Relaxed surfaces of Fe2CrGa (Fm-3m)

Miller indices refer to the conventional cell with roughly a = 5.6 Å. A slab's termination, or an adsorbate's site, needn't be the most stable one. Unless it was free, the lattice is the bulk crystal's, which may come from another functional.

A (110) slab (6 Cr, 12 Fe and 6 Ga atoms, net moment 0.4 μB), relaxed in PBEsol:
24
Lattice="3.9669 0 0 0 5.61 0 0 0 24.1972" pbc="T T F"
Ga 0 2.805 6.817
Fe 1.983 1.417 7.231
Fe 1.983 4.193 7.231
Cr 0 0 7.271
Cr 1.983 2.805 9.01
Fe 0 1.451 9.12
Fe 0 4.159 9.12
Ga 1.983 0 9.192
Cr 0 0 11.074
Fe 1.983 1.423 11.131
Ga 0 2.805 11.129
Fe 1.983 4.187 11.131
Ga 1.983 0 13.068
Fe 0 1.382 13.066
Cr 1.983 2.805 13.124
Fe 0 4.228 13.066
Ga 0 2.805 15.005
Fe 1.983 1.354 15.077
Fe 1.983 4.256 15.077
Cr 0 0 15.187
Cr 1.983 2.805 16.926
Fe 0 1.388 16.966
Fe 0 4.222 16.966
Ga 1.983 0 17.38

A (311) slab (14 Cr, 28 Fe and 14 Ga atoms, net moment 1.3 μB), relaxed in PBEsol:
56
Lattice="6.8709 0 0 2.2903 7.596 0 0 0 26.1204" pbc="T T F"
Ga 2.48 3.461 7.151
Fe 3.439 7.267 7.382
Fe 7.093 4.041 7.827
Cr 3.253 1.025 8.041
Cr 4.718 4.813 8.03
Fe 1.179 1.826 8.465
Fe 2.382 5.464 8.488
Ga 5.666 2.263 8.607
Ga 6.974 6.325 8.615
Fe 3.513 3.088 9.321
Fe 4.654 6.835 9.274
Cr 6.853 0.022 9.48
Cr 1.177 3.843 9.745
Fe 4.595 0.663 10.096
Fe 5.777 4.478 10.12
Ga 2.29 1.37 10.556
Ga 3.459 5.166 10.58
Fe 6.848 2.09 10.927
Fe 8.007 5.88 10.937
Cr 4.636 2.749 11.319
Cr 5.77 6.539 11.367
Fe 3.405 7.259 11.748
Fe 2.317 3.441 11.831
Ga 5.728 0.357 12.193
Ga 6.907 4.135 12.255
Fe 3.446 1.039 12.641
Fe 4.604 4.808 12.66
Cr 1.145 1.726 13.06
Cr 2.29 5.524 13.06
Fe 5.715 2.414 13.48
Fe 6.847 6.24 13.46
Ga 3.433 3.096 13.928
Ga 4.544 6.914 13.865
Fe 6.844 0.011 14.29
Fe 1.176 3.79 14.372
Cr 4.525 0.704 14.801
Cr 5.682 4.51 14.754
Fe 2.313 1.363 15.193
Fe 3.444 5.168 15.183
Ga 7.992 5.883 15.54
Ga 6.871 2.082 15.564
Fe 4.566 2.79 16.024
Fe 5.674 6.571 16
Cr 3.404 7.206 16.376
Cr 2.308 3.43 16.641
Fe 5.648 0.364 16.8
Fe 6.797 4.213 16.847
Ga 3.495 1.189 17.514
Ga 4.477 4.724 17.506
Fe 2.198 5.585 17.632
Fe 1.111 1.627 17.655
Cr 5.908 2.427 18.079
Cr 6.734 6.236 18.09
Fe 4.358 7.008 18.293
Fe 1.142 3.781 18.739
Ga 8.972 7.588 18.969

A (331) slab (16 Cr, 32 Fe and 16 Ga atoms, net moment 3.2 μB), relaxed in PBEsol:
64
Lattice="3.9669 0 0 0 17.2913 0 0 0 24.5762" pbc="T T F"
Cr 0 17.109 7.29
Ga 0 14.349 7.417
Ga 1.983 5.638 7.479
Fe 0 6.99 7.716
Fe 1.983 15.719 7.693
Fe 0 4.487 8.193
Fe 1.983 13.19 8.204
Cr 1.983 3.212 8.54
Cr 0 11.916 8.596
Fe 0 1.872 8.751
Ga 0 9.16 8.847
Fe 1.983 10.561 8.841
Ga 1.983 0.524 8.897
Fe 1.983 7.683 9.3
Fe 0 16.323 9.426
Cr 0 6.37 9.748
Cr 1.983 15.004 9.711
Fe 1.983 5.002 10.051
Fe 0 13.707 10.059
Ga 0 3.653 10.433
Ga 1.983 12.328 10.455
Fe 1.983 2.258 10.674
Fe 0 10.905 10.708
Cr 1.983 9.506 10.85
Cr 0 0.883 10.895
Fe 0 8.234 11.27
Fe 1.983 16.847 11.274
Ga 1.983 6.877 11.622
Ga 0 15.509 11.698
Fe 0 5.518 11.972
Fe 1.983 14.163 11.985
Cr 1.983 4.117 12.286
Cr 0 12.719 12.29
Fe 0 2.673 12.591
Fe 1.983 11.319 12.604
Ga 1.983 1.327 12.878
Ga 0 9.959 12.955
Fe 1.983 8.602 13.306
Fe 0 17.281 13.303
Cr 0 7.331 13.726
Cr 1.983 15.954 13.681
Fe 1.983 5.931 13.869
Fe 0 14.578 13.902
Ga 0 4.509 14.122
Ga 1.983 13.183 14.143
Fe 1.983 3.129 14.517
Fe 0 11.834 14.525
Cr 1.983 10.467 14.828
Cr 0 1.833 14.865
Fe 1.983 0.513 15.151
Fe 0 9.153 15.276
Fe 0 6.275 15.735
Ga 1.983 7.676 15.73
Ga 0 16.312 15.679
Fe 1.983 14.964 15.825
Cr 1.983 4.92 15.98
Cr 0 13.624 16.036
Fe 0 3.646 16.373
Fe 1.983 12.349 16.384
Fe 0 1.117 16.884
Fe 1.983 9.847 16.86
Ga 0 11.199 17.097
Ga 1.983 2.488 17.16
Cr 1.983 17.018 17.286

A (111) slab (8 Cr, 16 Fe and 8 Ga atoms, net moment 0.2 μB), relaxed in PBEsol with the first 10 atoms held:
32
Lattice="3.9669 0 0 0 6.8709 0 0 0 27.2358" pbc="T T F"
Fe 0 0 11.998
Fe 1.983 3.435 11.998
Cr 0 2.29 12.808
Cr 1.983 5.726 12.808
Fe 1.983 1.145 13.618
Fe 0 4.581 13.618
Ga 0 0 14.428
Ga 1.983 3.435 14.428
Fe 0 2.29 15.237
Fe 1.983 5.726 15.237
Fe 0 0.058 7.52
Ga 0 2.447 7.877
Ga 1.983 5.539 7.877
Fe 1.983 1.157 8.757
Fe 0 4.583 8.893
Cr 1.983 3.414 9.435
Cr 0 0.007 9.602
Fe 0 2.301 10.415
Fe 1.983 5.72 10.424
Ga 1.983 1.151 11.184
Ga 0 4.578 11.231
Cr 1.983 1.158 16.057
Cr 0 4.546 16.165
Fe 0 0.059 16.83
Fe 1.983 3.388 16.815
Ga 1.983 5.692 17.598
Ga 0 2.346 17.813
Fe 1.983 1.108 18.479
Fe 0 4.681 18.682
Cr 0 0.055 19.102
Cr 1.983 3.369 19.281
Fe 1.983 5.827 20.003
